Relaxed surfaces of NiGaSi (F-43m)

Miller indices refer to the conventional cell with roughly a = 5.5 Å. A slab's termination, or an adsorbate's site, needn't be the most stable one. Unless it was free, the lattice is the bulk crystal's, which may come from another functional.

A (111) slab (3 Ga, 3 Ni and 3 Si atoms), relaxed in RPBE with the first 5 atoms held:
9
Lattice="3.9623 0 0 -1.9812 3.4315 0 0 0 22.0681" pbc="T T F"
Ga 1.981 1.144 5.72
Ni 0 0 6.571
Si 0 2.288 7.311
Ga 0 0 8.975
Ni 0 2.288 9.784
Si 1.981 1.144 10.624
Ga 0 2.288 12.238
Ni 1.981 1.144 13.074
Si 0 0 13.698

A (111) slab with H added as an adsorbate (9 Ga, 1 H, 9 Ni and 9 Si atoms), relaxed in RPBE with the first 15 atoms held:
28
Lattice="0 6.863 0 -5.9435 3.4315 0 0 0 22.0681" pbc="T T F"
Ga -1.981 1.144 5.72
Ga -3.962 4.575 5.72
Ga 0 4.575 5.72
Ni 0 0 6.571
Ni -1.981 3.431 6.571
Ni -3.962 6.863 6.571
Si -3.962 2.288 7.311
Si 0 2.288 7.311
Si -1.981 5.719 7.311
Ga 0 0 8.975
Ga -1.981 3.431 8.975
Ga -3.962 6.863 8.975
Ni -3.962 2.288 9.784
Ni 0 2.288 9.784
Ni -1.981 5.719 9.784
Si -1.98 1.143 10.488
Si -3.963 4.575 10.488
Si 0 4.576 10.488
Ga 0 2.243 12.225
Ga -4.001 2.31 12.225
Ga -1.942 5.741 12.225
Ni -2.014 1.163 12.944
Ni 0 4.538 12.944
Ni -3.93 4.594 12.944
Si 0 0 13.641
Si -1.981 3.431 13.553
Si -3.962 6.863 13.553
H 0 0 15.146

A (111) slab with H added as an adsorbate (9 Ga, 1 H, 9 Ni and 9 Si atoms), relaxed in RPBE with the first 15 atoms held:
28
Lattice="0 6.863 0 -5.9435 3.4315 0 0 0 22.0681" pbc="T T F"
Si 0 0 5.891
Si -1.981 3.431 5.891
Si -3.962 6.863 5.891
Ni -1.981 1.144 6.511
Ni -3.962 4.575 6.511
Ni 0 4.575 6.511
Ga -3.962 2.288 7.338
Ga 0 2.288 7.338
Ga -1.981 5.719 7.338
Si -1.981 1.144 8.975
Si -3.962 4.575 8.975
Si 0 4.575 8.975
Ni -3.962 2.288 9.784
Ni 0 2.288 9.784
Ni -1.981 5.719 9.784
Ga -1.983 3.436 10.533
Ga -3.967 6.862 10.533
Ga -5.94 3.429 10.619
Si -3.961 2.287 12.226
Si -5.912 5.701 12.209
Si -1.95 5.7 12.209
Ni -1.949 3.39 12.96
Ni -3.91 6.856 12.96
Ni -5.915 3.415 13.128
Ga -3.897 4.587 13.743
Ga -5.921 7.944 13.743
Ga -1.993 1.15 13.85
H -0.515 0.297 14.599

A (111) slab with H added as an adsorbate (9 Ga, 1 H, 9 Ni and 9 Si atoms), relaxed in RPBE with the first 15 atoms held:
28
Lattice="0 6.863 0 -5.9435 3.4315 0 0 0 22.0681" pbc="T T F"
Ga -1.981 1.144 5.72
Ga -3.962 4.575 5.72
Ga 0 4.575 5.72
Ni 0 0 6.571
Ni -1.981 3.431 6.571
Ni -3.962 6.863 6.571
Si -3.962 2.288 7.311
Si 0 2.288 7.311
Si -1.981 5.719 7.311
Ga 0 0 8.975
Ga -1.981 3.431 8.975
Ga -3.962 6.863 8.975
Ni -3.962 2.288 9.784
Ni 0 2.288 9.784
Ni -1.981 5.719 9.784
Si -3.962 4.584 10.435
Si -1.974 1.143 10.549
Si -0.007 4.575 10.549
Ga -3.962 2.413 12.23
Ga -5.851 5.634 12.223
Ga -2.074 5.634 12.223
Ni -5.939 7.97 12.994
Ni -1.986 7.97 12.994
Ni -3.962 4.537 13.486
Si -1.922 3.369 13.669
Si -0.06 6.8 13.669
Si -3.962 6.889 13.651
H -3.962 5.657 14.745

A (111) slab with CO added as an adsorbate (1 C, 9 Ga, 9 Ni, 1 O and 9 Si atoms), relaxed in RPBE with the first 15 atoms held:
29
Lattice="0 6.863 0 -5.9435 3.4315 0 0 0 22.0681" pbc="T T F"
Si 0 0 5.891
Si -1.981 3.431 5.891
Si -3.962 6.863 5.891
Ni -1.981 1.144 6.511
Ni -3.962 4.575 6.511
Ni 0 4.575 6.511
Ga -3.962 2.288 7.338
Ga 0 2.288 7.338
Ga -1.981 5.719 7.338
Si -1.981 1.144 8.975
Si -3.962 4.575 8.975
Si 0 4.575 8.975
Ni -3.962 2.288 9.784
Ni 0 2.288 9.784
Ni -1.981 5.719 9.784
Ga -1.981 3.431 10.513
Ga -3.962 6.863 10.513
Ga 0 0 10.649
Si -3.992 2.306 12.203
Si 0 2.255 12.204
Si -1.951 5.738 12.203
Ni -1.981 3.434 12.933
Ni -3.962 6.865 12.933
Ni 0 0.002 13.367
Ga -2.088 1.207 13.743
Ga 0 4.453 13.744
Ga -3.856 4.639 13.743
C 0 0.003 15.154
O 0 0.003 16.321

A (111) slab with CO added as an adsorbate (1 C, 9 Ga, 9 Ni, 1 O and 9 Si atoms), relaxed in RPBE with the first 15 atoms held:
29
Lattice="0 6.863 0 -5.9435 3.4315 0 0 0 22.0681" pbc="T T F"
Ga -1.981 1.144 5.72
Ga -3.962 4.575 5.72
Ga 0 4.575 5.72
Ni 0 0 6.571
Ni -1.981 3.431 6.571
Ni -3.962 6.863 6.571
Si -3.962 2.288 7.311
Si 0 2.288 7.311
Si -1.981 5.719 7.311
Ga 0 0 8.975
Ga -1.981 3.431 8.975
Ga -3.962 6.863 8.975
Ni -3.962 2.288 9.784
Ni 0 2.288 9.784
Ni -1.981 5.719 9.784
Si -3.963 4.576 10.355
Si -1.981 1.144 10.531
Si 0 4.575 10.531
Ga -3.961 2.495 12.226
Ga -5.762 5.615 12.225
Ga -2.159 5.614 12.226
Ni -1.979 1.143 12.96
Ni -5.942 8.006 12.961
Si -1.893 3.381 13.611
Si -0.085 6.812 13.61
Si -3.961 6.962 13.608
Ni -3.961 4.575 13.82
C -3.966 4.584 15.589
O -3.969 4.59 16.747

A (111) slab (9 Ga, 9 Ni and 9 Si atoms), relaxed in RPBE with the first 15 atoms held:
27
Lattice="0 6.863 0 -5.9435 3.4315 0 0 0 22.0681" pbc="T T F"
Ga -1.981 1.144 5.72
Ga -3.962 4.575 5.72
Ga 0 4.575 5.72
Ni 0 0 6.571
Ni -1.981 3.431 6.571
Ni -3.962 6.863 6.571
Si -3.962 2.288 7.311
Si 0 2.288 7.311
Si -1.981 5.719 7.311
Ga 0 0 8.975
Ga -1.981 3.431 8.975
Ga -3.962 6.863 8.975
Ni -3.962 2.288 9.784
Ni 0 2.288 9.784
Ni -1.981 5.719 9.784
Si -1.981 1.144 10.549
Si 0 4.575 10.55
Si -3.962 4.575 10.554
Ga -3.963 2.291 12.222
Ga -5.94 5.717 12.222
Ga -1.984 5.717 12.222
Ni -1.981 1.144 13.041
Ni 0 4.575 13.042
Ni -3.962 4.576 13.059
Si 0 0 13.656
Si -1.981 3.431 13.655
Si -3.962 6.863 13.654
